Relaxed point defects in IrAl5Te6Bi6O36 (P321)

Each is one defect in a periodic cell, named by the atoms that it adds and removes. Nearby atoms may have rearranged, and its site needn't be the most stable one. Unless it was free, the lattice is the bulk crystal's, which may come from another functional.

Bi in place of one Ir atom (Al5Bi7O36Te6, charge +1, atomic moments summing to 0.9 μB), loosely relaxed in r2SCAN:
54
Lattice="-4.4312 -7.6751 0 -8.8625 0 0 0 0 -10.0018" pbc="T T T"
Te -7.556 -7.669 -10
Al -4.429 -2.554 -9.998
O -3.067 -3.377 -8.963
O -5.824 -3.332 -8.962
O -4.398 -0.966 -8.96
O -7.65 -6.092 -8.937
O -10.327 -5.684 -8.946
O -8.624 -3.569 -8.945
O -4.164 -5.844 -8.842
O -7.406 -1.155 -8.835
O -1.725 -0.669 -8.829
Bi -10.292 -7.629 -7.434
Bi -5.971 -5.103 -7.434
Bi -10.325 -2.621 -7.434
O -12.001 -6.714 -6.055
O -4.269 -4.176 -6.079
O -5.907 -1.887 -6.077
O -8.679 -1.603 -6.052
O -3.112 -1.609 -6.077
O -5.907 -7.032 -6.048
O -8.647 -6.718 -6.025
O -10.348 -4.503 -6.028
O -7.584 -4.132 -6.027
Al -11.828 -5.141 -5.004
Te -8.86 -5.119 -4.963
Te -4.429 -2.56 -5.042
Al -7.397 -2.535 -5.003
Te -8.86 -0.001 -5.003
Al -2.925 -0.001 -5
O -4.245 -6.077 -3.954
O -3.149 -3.543 -3.98
O -5.922 -3.173 -3.979
O -7.562 -0.958 -3.956
O -4.215 -0.964 -3.975
O -1.477 -0.641 -3.951
O -7.54 -6.064 -3.927
O -10.343 -5.785 -3.928
O -8.701 -3.503 -3.928
Bi -5.888 -5.055 -2.57
Bi -1.539 -2.576 -2.571
Bi -5.861 -0.045 -2.571
O -6.15 -6.985 -1.163
O -11.854 -6.517 -1.175
O -8.585 -1.836 -1.173
O -4.191 -4.096 -1.068
O -5.886 -1.99 -1.061
O -3.208 -1.571 -1.06
O -8.835 -6.708 -1.042
O -10.256 -4.348 -1.045
O -7.499 -4.295 -1.044
Al -8.866 -5.115 -0.007
Te -2.873 -4.966 -0.005
Te -7.297 -2.709 -0.002
Bi -8.862 -0.004 -0.001

Bi in place of one Te atom (Al5Bi7IrO36Te5, charge -3), loosely relaxed in r2SCAN:
54
Lattice="-4.4312 -7.6751 0 -8.8625 0 0 0 0 -10.0018" pbc="T T T"
Ir -4.435 -7.673 -9.995
Al -8.863 -5.114 -9.964
Te -7.344 -2.631 -10
O -3.136 -3.43 -8.981
O -5.84 -3.238 -8.977
O -4.327 -0.993 -8.983
O -7.653 -6.123 -8.923
O -4.298 -5.938 -8.937
O -10.341 -5.659 -8.921
O -8.59 -3.568 -8.916
O -7.425 -0.986 -8.939
O -1.58 -0.763 -8.95
Bi -5.836 -5.075 -7.42
Bi -1.546 -2.516 -7.419
Bi -5.911 -0.079 -7.419
O -4.123 -4.49 -6.239
O -6.244 -1.849 -6.224
O -2.919 -1.332 -6.233
O -8.6 -6.683 -6.056
O -5.831 -6.891 -6
O -11.913 -6.849 -5.994
O -10.349 -4.549 -6.045
O -7.627 -4.103 -6.042
O -8.836 -1.605 -5.995
Bi -4.43 -2.563 -5.05
Te -4.43 -7.672 -4.95
Al -7.331 -7.604 -5.007
Al -11.78 -5.199 -5.002
Te -8.86 -5.117 -5.004
Al -7.473 -2.543 -4.996
O -10.27 -5.907 -3.968
O -7.475 -5.944 -3.968
O -8.837 -3.504 -3.964
O -4.19 -6.091 -3.923
O -7.619 -0.997 -3.914
O -1.491 -0.573 -3.923
O -2.944 -3.778 -3.82
O -6.225 -3.223 -3.814
O -4.11 -0.675 -3.827
Bi -5.921 -4.97 -2.574
Bi -1.599 -2.634 -2.578
Bi -5.77 -0.067 -2.583
O -8.767 -6.695 -1.054
O -7.547 -4.234 -1.052
O -4.189 -4.095 -1.096
O -5.893 -2.001 -1.096
O -3.236 -1.57 -1.101
O -6.022 -6.966 -1.044
O -11.88 -6.662 -1.034
O -10.286 -4.407 -1.048
O -8.693 -1.737 -1.035
Te -7.475 -7.674 -0.003
Te -2.915 -5.041 0.001
Al -4.436 -2.556 -0.036

Bi in place of one Te atom (Al5Bi7IrO36Te5, charge -1), loosely relaxed in r2SCAN:
54
Lattice="-4.4312 -7.6751 0 -8.8625 0 0 0 0 -10.0018" pbc="T T T"
Al -8.892 -5.076 -9.974
Te -2.927 -5.05 -9.982
O -3.146 -3.455 -8.955
O -5.904 -3.316 -8.99
O -4.248 -5.975 -8.91
O -10.337 -5.677 -8.9
O -8.684 -3.485 -8.931
O -4.417 -1.089 -8.897
O -7.392 -1.011 -8.937
O -1.38 -0.778 -8.881
O -7.673 -5.926 -8.823
Bi -5.998 -5.124 -7.513
Bi -10.316 -2.585 -7.5
Bi -5.849 0 -7.514
O -5.918 -7.039 -6.054
O -4.23 -4.158 -6.058
O -7.574 -4.146 -6.052
O -5.912 -1.9 -6.084
O -8.682 -1.608 -6.063
O -3.126 -1.584 -6.077
O -12.01 -6.706 -6.039
O -8.655 -6.721 -6.028
O -10.34 -4.507 -6.017
Te -4.433 -7.673 -5.001
Al -11.821 -5.129 -4.992
Te -8.856 -5.118 -4.968
Te -4.426 -2.554 -5.033
Al -7.391 -2.548 -5.006
Al -2.94 -0.001 -5.004
O -3.141 -3.527 -3.954
O -5.91 -3.167 -3.981
O -7.576 -0.964 -3.964
O -4.221 -0.956 -3.973
O -1.49 -0.633 -3.955
O -7.553 -6.09 -3.933
O -4.252 -6.068 -3.935
O -10.345 -5.774 -3.915
O -8.662 -3.519 -3.94
Bi -5.889 -5.091 -2.503
Bi -1.57 -2.544 -2.483
Bi -5.846 0 -2.489
O -3.246 -1.739 -1.183
O -5.806 -6.915 -1.141
O -11.823 -6.667 -1.061
O -8.854 -6.577 -1.106
O -4.26 -4.189 -1.067
O -5.907 -1.994 -1.1
O -8.684 -1.709 -1.089
O -10.335 -4.35 -1.009
O -7.578 -4.213 -1.046
Bi -7.44 -7.672 -0.004
Te -7.358 -2.622 -0.019
Al -4.46 -2.59 -0.027
Ir -8.793 -0.001 -0.003

Bi in place of one Te atom (Al5Bi7IrO36Te5, charge -2, atomic moments summing to 0.9 μB), loosely relaxed in r2SCAN:
54
Lattice="-4.4312 -7.6751 0 -8.8625 0 0 0 0 -10.0018" pbc="T T T"
Al -8.864 -5.113 -9.97
Ir -0.002 -0.003 -9.99
O -3.129 -3.431 -8.98
O -5.845 -3.244 -8.977
O -4.329 -0.987 -8.98
O -7.646 -6.116 -8.921
O -4.291 -5.94 -8.933
O -10.337 -5.668 -8.917
O -8.6 -3.564 -8.914
O -7.427 -0.99 -8.932
O -1.581 -0.756 -8.943
Bi -5.876 -5.081 -7.438
Bi -1.524 -2.547 -7.439
Bi -5.894 -0.044 -7.438
O -4.156 -4.417 -6.197
O -6.165 -1.856 -6.183
O -2.967 -1.396 -6.198
O -8.613 -6.688 -6.051
O -5.853 -6.925 -6.019
O -11.935 -6.815 -6.016
O -10.347 -4.538 -6.043
O -7.616 -4.112 -6.042
O -8.797 -1.606 -6.012
Te -4.432 -7.671 -4.968
Al -7.339 -7.616 -5.006
Al -11.785 -5.189 -5
Te -8.86 -5.114 -4.992
Bi -4.43 -2.562 -5.042
Al -7.459 -2.545 -4.995
O -7.494 -5.977 -3.956
O -10.287 -5.873 -3.954
O -4.202 -6.089 -3.928
O -2.984 -3.719 -3.858
O -8.8 -3.504 -3.95
O -7.609 -0.988 -3.924
O -4.146 -0.736 -3.864
O -1.489 -0.589 -3.93
O -6.155 -3.217 -3.849
Bi -5.906 -5.002 -2.561
Bi -1.577 -2.607 -2.561
Bi -5.809 -0.064 -2.565
O -8.762 -6.698 -1.051
O -4.196 -4.103 -1.097
O -5.894 -1.992 -1.097
O -3.222 -1.574 -1.104
O -6.015 -6.956 -1.041
O -11.878 -6.67 -1.034
O -10.289 -4.408 -1.049
O -7.545 -4.229 -1.05
O -8.702 -1.734 -1.039
Te -2.915 -5.041 -0.001
Te -7.345 -2.625 0.001
Al -4.434 -2.555 -0.036
Te -3.042 -0.004 -0.003

Te in place of one O atom (Al5Bi6IrO35Te7, charge +2), loosely relaxed in r2SCAN:
54
Lattice="-4.4312 -7.6751 0 -8.8625 0 0 0 0 -10.0018" pbc="T T T"
Ir -0.115 -0.041 -9.815
O -5.904 -3.461 -9.072
O -4.434 -5.882 -8.96
O -10.461 -5.762 -8.999
O -3.201 -3.49 -9.015
O -4.421 -1.048 -9.048
O -7.846 -6.26 -8.888
O -8.774 -3.754 -8.922
O -1.778 -0.804 -8.924
Te -7.598 -0.925 -8.034
Bi -9.585 -7.218 -7.513
Bi -1.709 -2.77 -7.531
Bi -5.903 -5.049 -7.385
O -8.608 -1.518 -6.274
O -4.172 -4.125 -6.111
O -3.107 -1.516 -6.065
O -5.831 -6.971 -5.991
O -11.926 -6.673 -6.023
O -10.232 -4.571 -6.047
O -5.844 -1.861 -6.022
O -8.355 -6.568 -5.895
O -7.503 -4.07 -5.941
Te -13.222 -7.583 -4.973
Al -11.734 -5.109 -4.991
Al -7.273 -2.525 -4.962
Te -4.383 -2.513 -5.009
Al -7.265 -7.646 -4.879
Te -8.773 -5.027 -4.837
O -3.05 -3.492 -4.024
O -7.557 -0.973 -4.006
O -4.16 -6.023 -3.896
O -10.273 -5.743 -3.888
O -8.663 -3.378 -3.906
O -5.833 -3.164 -3.905
O -4.171 -0.922 -3.915
O -1.38 -0.647 -3.945
O -7.504 -6.024 -3.783
Bi -5.859 -5.103 -2.512
Bi -1.554 -2.557 -2.481
Bi -5.905 -0.082 -2.534
O -4.236 -4.106 -1.17
O -3.314 -1.642 -1.166
O -6.101 -7.046 -1.12
O -8.854 -6.778 -1.096
O -10.413 -4.512 -1.117
O -7.674 -4.338 -1.111
O -6.052 -1.991 -1.07
O -12.091 -6.771 -1.021
O -8.86 -1.772 -0.899
Al -9.004 -5.206 -0.076
Te -3.042 -5.095 -0.071
Al -4.553 -2.614 -0.083
Te -3.117 -0.081 -0.104
Te -7.468 -2.823 -0.021

Te in place of one O atom (Al5Bi6IrO35Te7, charge +4), loosely relaxed in r2SCAN:
54
Lattice="-4.4312 -7.6751 0 -8.8625 0 0 0 0 -10.0018" pbc="T T T"
Ir -13.262 -7.65 -9.914
Al -8.799 -5.075 -9.938
Te -3.062 -0.062 -9.9
O -5.663 -3.156 -9.257
O -3.151 -3.216 -9.215
O -7.321 -0.967 -8.993
O -4.197 -5.898 -8.879
O -8.404 -3.524 -8.861
O -7.669 -6.093 -8.772
O -10.332 -5.432 -8.787
O -1.444 -0.759 -8.835
Te -4.406 -2.271 -7.819
Bi -9.894 -2.655 -7.483
Bi -10.47 -7.166 -7.41
Bi -6.08 -5.312 -7.412
O -5.941 -7.058 -6.064
O -3.177 -1.657 -6.082
O -8.588 -1.575 -6.076
O -8.71 -6.708 -6.028
O -12.048 -6.626 -6.043
O -10.351 -4.529 -6.044
O -7.604 -4.144 -6.046
O -4.275 -4.145 -5.958
O -5.833 -1.92 -6.044
Te -4.435 -7.674 -4.962
Al -7.372 -2.555 -4.959
Al -2.982 -0.015 -5.006
Te -8.88 -5.1 -4.946
Al -2.963 -5.087 -4.93
Te -4.444 -2.601 -4.807
O -7.542 -0.94 -3.963
O -1.502 -0.652 -3.981
O -7.606 -6.119 -3.934
O -4.263 -6.081 -3.932
O -10.364 -5.708 -3.901
O -8.677 -3.488 -3.938
O -3.102 -3.527 -3.861
O -5.96 -3.227 -3.881
O -4.223 -0.953 -3.923
Bi -10.281 -7.563 -2.531
Bi -6.003 -5.271 -2.527
Bi -10.288 -2.546 -2.532
O -4.148 -4.304 -1.329
O -5.95 -1.927 -1.343
O -3.238 -1.515 -1.264
O -11.811 -6.735 -0.958
O -10.25 -4.39 -0.998
O -7.532 -4.191 -1.047
O -8.766 -1.668 -1.009
O -6.027 -6.945 -0.886
O -8.782 -6.689 -0.907
Al -4.449 -2.689 -0.726
Te -7.316 -2.539 -0.126
Te -11.76 -5.038 -0.05

Te in place of one O atom (Al5Bi6IrO35Te7, charge +6), loosely relaxed in r2SCAN:
54
Lattice="-4.4312 -7.6751 0 -8.8625 0 0 0 0 -10.0018" pbc="T T T"
Te -2.928 -5.046 -9.993
Ir -4.501 -7.642 -9.859
O -7.518 -6.163 -9.028
O -3.08 -3.411 -9.013
O -4.209 -0.841 -8.985
O -4.28 -5.879 -8.857
O -10.332 -5.696 -8.894
O -8.533 -3.64 -8.876
O -5.812 -3.096 -8.946
O -7.604 -1.016 -8.788
O -1.749 -0.684 -8.83
Bi -10.714 -7.601 -7.507
Te -7.513 -7.636 -7.455
Bi -5.755 -4.724 -7.505
Bi -10.112 -2.968 -7.507
O -4.125 -4.086 -6.172
O -12.151 -6.679 -6.139
O -10.283 -4.748 -6.102
O -5.906 -1.989 -6.147
O -3.067 -1.502 -6.083
O -6.071 -7.101 -6.021
O -7.699 -4.147 -5.997
O -8.699 -1.62 -6.038
Al -2.991 -5.129 -5.016
Te -4.459 -2.56 -5.028
Al -7.365 -2.526 -5.008
Te -8.854 -0.039 -4.975
Te -8.914 -4.955 -4.776
Al -2.834 -0.128 -4.585
O -7.691 -6.157 -4.064
O -3.107 -3.489 -4.052
O -4.282 -6.059 -4.021
O -5.91 -3.204 -3.985
O -4.299 -0.958 -4
O -7.488 -0.931 -4.009
O -10.406 -5.713 -3.887
O -8.634 -3.415 -3.785
O -1.367 -0.653 -3.793
Bi -5.778 -4.957 -2.487
Bi -6.043 -0.021 -2.494
Bi -10.351 -2.647 -2.422
O -8.773 -6.591 -1.19
O -3.252 -1.579 -1.215
O -5.912 -6.95 -1.144
O -4.219 -4.103 -1.115
O -11.967 -6.728 -0.977
O -10.306 -4.456 -1.038
O -7.504 -4.184 -1.024
O -5.904 -1.864 -1.034
O -8.777 -1.693 -0.937
Te -7.472 -7.614 -0.364
Al -4.404 -2.538 -0.052
Al -8.869 -5.097 -0.025
Te -7.345 -2.589 -0.01

Te in place of one O atom (Al5Bi6IrO35Te7, charge -2), loosely relaxed in r2SCAN:
54
Lattice="-4.4312 -7.6751 0 -8.8625 0 0 0 0 -10.0018" pbc="T T T"
Al -9.005 -5.171 -9.918
O -4.58 -5.886 -9.266
O -1.536 -1.165 -9.296
O -4.28 -1.028 -9.066
O -3.187 -3.452 -9.016
O -5.859 -3.418 -9.045
O -10.541 -5.69 -8.908
O -8.779 -3.628 -8.948
O -8.005 -5.998 -8.499
Te -7.745 -0.844 -8.222
Bi -9.611 -7.355 -7.563
Bi -10.335 -2.618 -7.611
Bi -6.119 -5.124 -7.496
O -4.206 -4.146 -6.121
O -5.892 -1.852 -6.068
O -3.162 -1.479 -6.14
O -5.854 -7.034 -6.024
O -11.95 -6.725 -6.014
O -10.227 -4.557 -5.97
O -7.506 -4.112 -5.898
O -8.452 -6.609 -5.819
O -8.72 -1.7 -5.813
Te -4.403 -2.525 -5.09
Te -13.237 -7.67 -4.958
Al -11.779 -5.114 -5.033
Al -7.295 -7.673 -4.91
Al -7.31 -2.502 -4.901
Te -8.802 -5.059 -4.794
O -3.07 -3.49 -4.058
O -4.238 -6.016 -3.967
O -5.827 -3.112 -3.955
O -4.155 -0.962 -3.961
O -1.448 -0.69 -3.987
O -7.511 -0.9 -3.877
O -10.322 -5.754 -3.838
O -8.592 -3.482 -3.761
O -7.514 -6.07 -3.749
Bi -5.83 -5.155 -2.51
Bi -1.6 -2.497 -2.478
Bi -5.813 -0.054 -2.474
O -5.856 -7.185 -1.735
O -3.35 -1.53 -1.266
O -11.96 -6.614 -1.21
O -4.159 -4.018 -1.223
O -8.634 -1.784 -1.229
O -5.949 -2.036 -1.115
O -8.988 -6.677 -0.963
O -10.353 -4.383 -1.017
O -7.582 -4.416 -0.949
Te -7.36 -7.647 -0.179
Ir -0.066 -0.028 -0.216
Te -3.028 -5.03 -0.084
Te -7.39 -2.766 -0.056
Al -4.47 -2.543 -0.083

Te in place of one O atom (Al5Bi6IrO35Te7, charge -4), loosely relaxed in r2SCAN:
54
Lattice="-4.4312 -7.6751 0 -8.8625 0 0 0 0 -10.0018" pbc="T T T"
Te -2.975 -5.105 -9.978
Al -8.888 -5.086 -9.911
O -4.924 -5.858 -9.238
O -5.805 -3.324 -9.103
O -4.422 -1.057 -9.095
O -3.2 -3.466 -9.005
O -1.747 -0.752 -9.042
O -7.685 -6.188 -8.867
O -8.475 -3.645 -8.826
O -10.153 -5.364 -8.567
Te -7.787 -0.757 -8.314
Bi -6.039 -5.137 -7.511
Bi -9.839 -7.15 -7.401
Bi -10.23 -2.811 -7.411
O -11.516 -6.445 -6.235
O -4.12 -4.12 -6.169
O -6.154 -6.953 -6.135
O -3.096 -1.565 -6.077
O -5.928 -1.973 -6.016
O -10.138 -4.38 -5.783
O -8.843 -2.13 -5.787
O -7.463 -4.287 -5.715
O -8.69 -6.673 -5.618
Te -8.849 -0.092 -5.244
Al -11.718 -5.096 -5.071
Te -4.392 -2.562 -5.057
Al -7.321 -2.635 -4.86
Al -2.907 -0.004 -4.872
Te -8.772 -5.086 -4.605
O -4.194 -6.014 -4.193
O -3.099 -3.539 -4.012
O -7.503 -1.039 -3.955
O -1.405 -0.587 -3.977
O -5.788 -3.276 -3.912
O -4.18 -1.033 -3.928
O -10.368 -5.653 -3.71
O -7.495 -6.13 -3.647
O -8.524 -3.532 -3.558
Bi -5.533 -5.246 -2.581
Bi -1.571 -2.584 -2.461
Bi -6.169 -0.038 -2.534
O -12.394 -6.782 -1.664
O -6.33 -7.073 -1.342
O -4.093 -4.047 -1.239
O -5.935 -2.002 -1.212
O -3.279 -1.602 -1.186
O -8.735 -1.764 -1.138
O -7.528 -4.33 -1.012
O -9.007 -6.682 -0.881
O -10.241 -4.291 -0.929
Ir -4.688 -7.638 -0.197
Te -7.317 -2.713 -0.084
Al -4.433 -2.609 -0.106
Te -3.185 -0.041 -0.079

Te in place of one O atom (Al5Bi6IrO35Te7, charge +1, atomic moments summing to 0.9 μB), loosely relaxed in r2SCAN:
54
Lattice="-4.4312 -7.6751 0 -8.8625 0 0 0 0 -10.0018" pbc="T T T"
O -5.882 -3.437 -9.062
O -4.435 -5.874 -9.046
O -10.442 -5.761 -8.96
O -3.145 -3.456 -8.997
O -4.391 -1.041 -9.029
O -1.7 -0.783 -9.036
O -7.802 -6.245 -8.864
O -8.74 -3.735 -8.949
Te -7.754 -0.953 -8.159
Bi -9.729 -7.338 -7.467
Bi -10.42 -2.705 -7.504
Bi -5.957 -5.087 -7.42
O -4.227 -4.158 -6.132
O -3.111 -1.529 -6.092
O -5.834 -7.011 -5.968
O -11.937 -6.737 -5.994
O -10.254 -4.541 -6.035
O -5.881 -1.829 -6.032
O -8.402 -6.587 -5.917
O -7.52 -4.075 -5.927
O -8.757 -1.658 -5.824
Te -4.404 -2.531 -5.058
Al -11.772 -5.134 -5.012
Te -13.241 -7.65 -4.908
Al -7.276 -7.651 -4.888
Al -7.338 -2.505 -4.905
Te -8.791 -5.044 -4.841
O -3.085 -3.508 -4.058
O -4.179 -0.946 -3.956
O -4.187 -6.027 -3.902
O -10.299 -5.763 -3.91
O -5.849 -3.157 -3.939
O -7.521 -0.943 -3.86
O -7.52 -6.045 -3.794
O -8.63 -3.467 -3.799
O -1.435 -0.583 -3.832
Bi -5.856 -0.098 -2.552
Bi -5.863 -5.075 -2.538
Bi -1.565 -2.549 -2.501
O -6.152 -6.992 -1.181
O -4.19 -4.088 -1.172
O -3.309 -1.605 -1.165
O -12.02 -6.699 -1.095
O -10.357 -4.482 -1.083
O -7.633 -4.346 -1.101
O -5.983 -2.036 -1.128
O -8.786 -1.742 -1.065
O -8.854 -6.749 -1.048
Te -2.99 -5.048 -0.054
Te -7.425 -2.791 -0.073
Al -4.514 -2.605 -0.071
Te -3.11 -0.05 -0.089
Ir -4.514 -7.652 -0.019
Al -8.966 -5.199 -0.03

Te in place of one O atom (Al5Bi6IrO35Te7, charge +3, atomic moments summing to 0.9 μB), loosely relaxed in r2SCAN:
54
Lattice="-4.4312 -7.6751 0 -8.8625 0 0 0 0 -10.0018" pbc="T T T"
Al -8.786 -5.036 -9.972
Ir -13.228 -7.615 -9.903
Te -3.064 -0.043 -9.913
O -5.711 -3.196 -9.262
O -3.158 -3.172 -9.312
O -7.291 -0.934 -8.987
O -4.152 -5.86 -8.863
O -8.446 -3.464 -8.895
O -7.64 -6.018 -8.815
O -10.309 -5.394 -8.829
O -1.382 -0.733 -8.809
Te -4.548 -2.293 -7.766
Bi -9.96 -2.614 -7.521
Bi -10.47 -7.14 -7.448
Bi -6.042 -5.314 -7.412
O -5.939 -7.075 -6.057
O -8.706 -6.734 -6.052
O -7.585 -4.173 -6.057
O -3.205 -1.702 -6.06
O -8.613 -1.608 -6.083
O -12.051 -6.665 -6.002
O -10.373 -4.568 -6.046
O -5.849 -1.974 -6.017
O -4.334 -4.259 -5.777
Te -8.884 -5.121 -4.974
Al -7.382 -2.588 -4.955
Te -8.87 -0.031 -4.951
Al -2.998 -0.044 -5.022
Al -2.968 -5.131 -4.871
Te -4.439 -2.646 -4.761
O -7.614 -6.144 -3.959
O -8.681 -3.524 -3.963
O -7.564 -0.993 -3.957
O -1.527 -0.675 -3.994
O -10.348 -5.735 -3.897
O -4.252 -0.961 -3.937
O -4.243 -6.159 -3.848
O -3.066 -3.532 -3.81
O -5.973 -3.214 -3.822
Bi -10.251 -7.553 -2.51
Bi -6.018 -5.284 -2.525
Bi -10.284 -2.517 -2.518
O -3.22 -1.508 -1.369
O -4.185 -4.305 -1.338
O -5.911 -1.884 -1.301
O -7.544 -4.135 -1.084
O -11.789 -6.695 -0.955
O -8.732 -6.617 -0.983
O -10.25 -4.371 -1.043
O -8.731 -1.612 -1.015
O -6.001 -6.933 -0.876
Al -4.405 -2.668 -0.727
Te -2.891 -4.987 -0.066
Te -7.307 -2.511 -0.128

Te in place of one O atom (Al5Bi6IrO35Te7, charge -3, atomic moments summing to 0.8 μB), loosely relaxed in r2SCAN:
54
Lattice="-4.4312 -7.6751 0 -8.8625 0 0 0 0 -10.0018" pbc="T T T"
Al -8.992 -5.225 -9.819
O -1.459 -1.371 -9.61
O -4.592 -5.907 -9.334
O -3.17 -3.49 -9.012
O -5.835 -3.387 -9.025
O -4.216 -1.089 -9.031
O -10.564 -5.778 -8.899
O -8.781 -3.719 -8.801
O -8.018 -6.067 -8.419
Te -7.899 -0.7 -8.196
Bi -10.271 -2.589 -7.679
Bi -9.627 -7.485 -7.536
Bi -6.14 -5.106 -7.521
O -4.234 -4.137 -6.117
O -5.903 -1.849 -6.078
O -3.201 -1.434 -6.137
O -5.87 -7.003 -5.987
O -10.246 -4.493 -5.968
O -11.938 -6.679 -5.939
O -7.509 -4.105 -5.9
O -8.521 -6.613 -5.795
O -8.699 -1.664 -5.809
Te -4.406 -2.512 -5.096
Al -11.79 -5.08 -5.002
Al -7.31 -7.652 -4.896
Te -13.24 -7.642 -4.927
Al -7.319 -2.483 -4.898
Te -8.829 -5.034 -4.804
O -3.099 -3.468 -4.064
O -5.839 -3.087 -3.96
O -4.168 -0.951 -3.954
O -1.453 -0.704 -3.981
O -4.275 -5.992 -3.925
O -7.476 -0.868 -3.89
O -7.522 -6.037 -3.761
O -10.331 -5.694 -3.816
O -8.581 -3.462 -3.764
Bi -5.879 -5.102 -2.489
Bi -1.586 -2.498 -2.419
Bi -5.77 -0.108 -2.435
O -5.968 -7.144 -1.766
O -8.583 -1.701 -1.492
O -11.927 -6.583 -1.268
O -3.385 -1.486 -1.301
O -4.111 -4.016 -1.235
O -5.893 -2.039 -1.134
O -10.297 -4.401 -0.955
O -8.951 -6.725 -0.895
O -7.556 -4.517 -0.854
Ir -0.037 -0.056 -0.356
Te -7.309 -7.67 -0.169
Te -3.007 -5.055 -0.085
Te -7.404 -2.761 -0.065
Al -4.452 -2.561 -0.083

Te in place of one O atom (Al5Bi6IrO35Te7, charge -5, atomic moments summing to 0.8 μB), loosely relaxed in r2SCAN:
54
Lattice="-4.4312 -7.6751 0 -8.8625 0 0 0 0 -10.0018" pbc="T T T"
Te -2.957 -5.114 -9.969
Al -8.861 -5.105 -9.821
O -4.92 -5.809 -9.267
O -4.435 -1.056 -9.153
O -5.768 -3.291 -9.1
O -1.76 -0.775 -9.116
O -3.185 -3.465 -9.018
O -7.68 -6.25 -8.847
O -8.369 -3.747 -8.656
O -10.165 -5.447 -8.512
Te -7.976 -0.626 -8.193
Bi -6.067 -5.091 -7.558
Bi -10.118 -2.862 -7.458
Bi -9.893 -7.273 -7.365
O -4.138 -4.149 -6.198
O -6.155 -6.937 -6.111
O -11.444 -6.504 -6.064
O -5.947 -1.992 -6.061
O -3.128 -1.548 -6.11
O -10.151 -4.358 -5.751
O -8.837 -2.122 -5.779
O -8.678 -6.646 -5.661
O -7.474 -4.282 -5.719
Te -8.871 -0.061 -5.236
Te -4.401 -2.569 -5.103
Al -11.726 -5.087 -5.028
Al -7.329 -2.63 -4.866
Al -2.923 -0.01 -4.89
Te -8.777 -5.084 -4.607
O -4.236 -5.993 -4.168
O -3.154 -3.535 -4.037
O -7.489 -1.035 -3.968
O -4.226 -1.024 -3.976
O -1.437 -0.619 -3.982
O -5.801 -3.266 -3.95
O -7.503 -6.14 -3.66
O -10.353 -5.615 -3.662
O -8.48 -3.538 -3.548
Bi -5.577 -5.177 -2.566
Bi -6.156 -0.08 -2.527
Bi -1.538 -2.596 -2.449
O -12.35 -6.754 -1.663
O -6.346 -7.033 -1.381
O -4.035 -4.06 -1.259
O -5.867 -2.071 -1.295
O -8.831 -1.65 -1.281
O -3.261 -1.592 -1.235
O -9.018 -6.666 -0.874
O -7.508 -4.39 -0.947
O -10.184 -4.251 -0.811
Ir -4.695 -7.61 -0.234
Te -7.3 -2.707 -0.097
Al -4.41 -2.618 -0.145
Te -3.186 -0.038 -0.119

Te in place of one Al atom (Al4Bi6IrO36Te7, charge +3), loosely relaxed in r2SCAN:
54
Lattice="-4.4312 -7.6751 0 -8.8625 0 0 0 0 -10.0018" pbc="T T T"
Te -7.396 -7.564 -9.996
Te -11.712 -5.171 -9.993
Te -7.481 -2.622 -9.996
Al -8.861 -5.115 -9.914
O -4.283 -5.961 -8.974
O -3.132 -3.469 -8.961
O -5.871 -3.226 -8.96
O -7.445 -0.988 -8.983
O -4.297 -0.974 -8.964
O -1.567 -0.745 -8.986
O -7.617 -6.08 -8.845
O -10.315 -5.714 -8.843
O -8.645 -3.559 -8.843
Bi -10.403 -7.623 -7.359
Bi -5.927 -5.197 -7.36
Bi -10.261 -2.536 -7.361
O -4.252 -4.173 -6.077
O -5.913 -1.904 -6.073
O -3.125 -1.598 -6.081
O -5.912 -7.049 -6.04
O -12.013 -6.7 -6.04
O -8.689 -6.731 -6.039
O -10.343 -4.461 -6.039
O -7.553 -4.159 -6.042
O -8.659 -1.598 -6.038
Te -8.861 -5.115 -5.013
Al -2.973 -5.105 -5.003
Al -7.362 -2.55 -5.002
Te -4.43 -2.559 -5.033
Al -2.955 -0.027 -5.006
Te 0.001 0 -4.959
O -3.139 -3.525 -3.977
O -5.911 -3.195 -3.974
O -4.236 -0.964 -3.974
O -7.579 -6.098 -3.945
O -4.265 -6.059 -3.942
O -10.351 -5.736 -3.941
O -8.652 -3.521 -3.937
O -7.541 -0.953 -3.946
O -1.485 -0.668 -3.947
Bi -10.289 -7.608 -2.643
Bi -5.991 -5.112 -2.643
Bi -10.301 -2.634 -2.64
O -5.979 -6.919 -1.101
O -11.865 -6.726 -1.095
O -4.184 -4.125 -1.13
O -5.913 -1.988 -1.129
O -8.748 -1.718 -1.099
O -3.202 -1.559 -1.132
O -8.746 -6.689 -0.994
O -10.284 -4.431 -0.992
O -7.563 -4.223 -0.999
Te -4.431 -2.556 -0.052
Ir -0.003 0 -0.037
